Relaxed surfaces of C4Na5S2 (Immm)

Miller indices refer to the conventional cell with roughly a = 4.4 Å, b = 4.9 Å, c = 35.7 Å. A slab's termination, or an adsorbate's site, needn't be the most stable one. Unless it was free, the lattice is the bulk crystal's, which may come from another functional.

A (001) slab (8 C, 10 Na and 4 S atoms), relaxed in r2SCAN with the first 6 atoms held:
22
Lattice="4.3618 0 0 0 4.9431 0 0 0 30.3513" pbc="T T F"
Na 2.181 2.472 13.037
Na 0 0 13.102
S 0 2.472 14.7
Na 0 0 16.275
Na 2.181 2.472 16.394
S 2.181 0 17.968
C 1.457 0 7.377
C 2.905 0 7.377
C 0.726 1.235 7.392
C 3.636 1.235 7.392
C 1.458 2.472 7.38
C 2.903 2.472 7.38
C 0.726 3.708 7.392
C 3.636 3.708 7.392
Na 0 0 9.733
Na 2.181 2.472 9.912
S 2.181 0 11.364
Na 2.181 2.472 19.558
Na 0 0 19.661
S 0 2.472 21.238
Na 0 0 22.817
Na 2.181 2.472 22.965

A (001) slab (16 C, 20 Na and 8 S atoms), relaxed in r2SCAN with the first 18 atoms held:
44
Lattice="4.9431 0 0 0 8.7237 0 0 0 32.6683" pbc="T T F"
S 2.472 0 12.383
S 2.472 4.362 12.383
Na 0 0 13.957
Na 0 4.362 13.957
Na 2.472 2.181 14.077
Na 2.472 6.543 14.077
S 0 2.181 15.651
S 0 6.543 15.651
Na 2.472 2.181 17.249
Na 2.472 6.543 17.249
Na 0 0 17.315
Na 0 4.362 17.315
S 2.472 0 18.969
S 2.472 4.362 18.969
Na 0 0 20.445
Na 0 4.362 20.445
Na 2.472 2.181 20.624
Na 2.472 6.543 20.624
Na 0 8.72 7.441
Na 2.472 2.378 7.695
Na 2.472 6.336 7.697
S 0 2.167 9.081
S 0 6.554 9.082
Na 2.472 2.164 10.737
Na 0 4.36 10.666
Na 2.472 6.56 10.737
Na 0 -0.001 10.764
C 1.234 1.449 22.944
C 3.709 1.449 22.944
C 1.234 2.912 22.944
C 3.709 2.912 22.944
C 0 0.718 22.963
C 2.472 0.719 22.969
C 0 3.643 22.963
C 2.472 3.642 22.969
C 0 5.088 22.966
C 2.472 5.092 22.968
C 1.236 5.818 22.952
C 3.707 5.818 22.952
C 1.236 7.268 22.952
C 3.707 7.268 22.952
C 0 7.997 22.966
C 2.472 7.993 22.968
Na 2.472 2.181 25.289
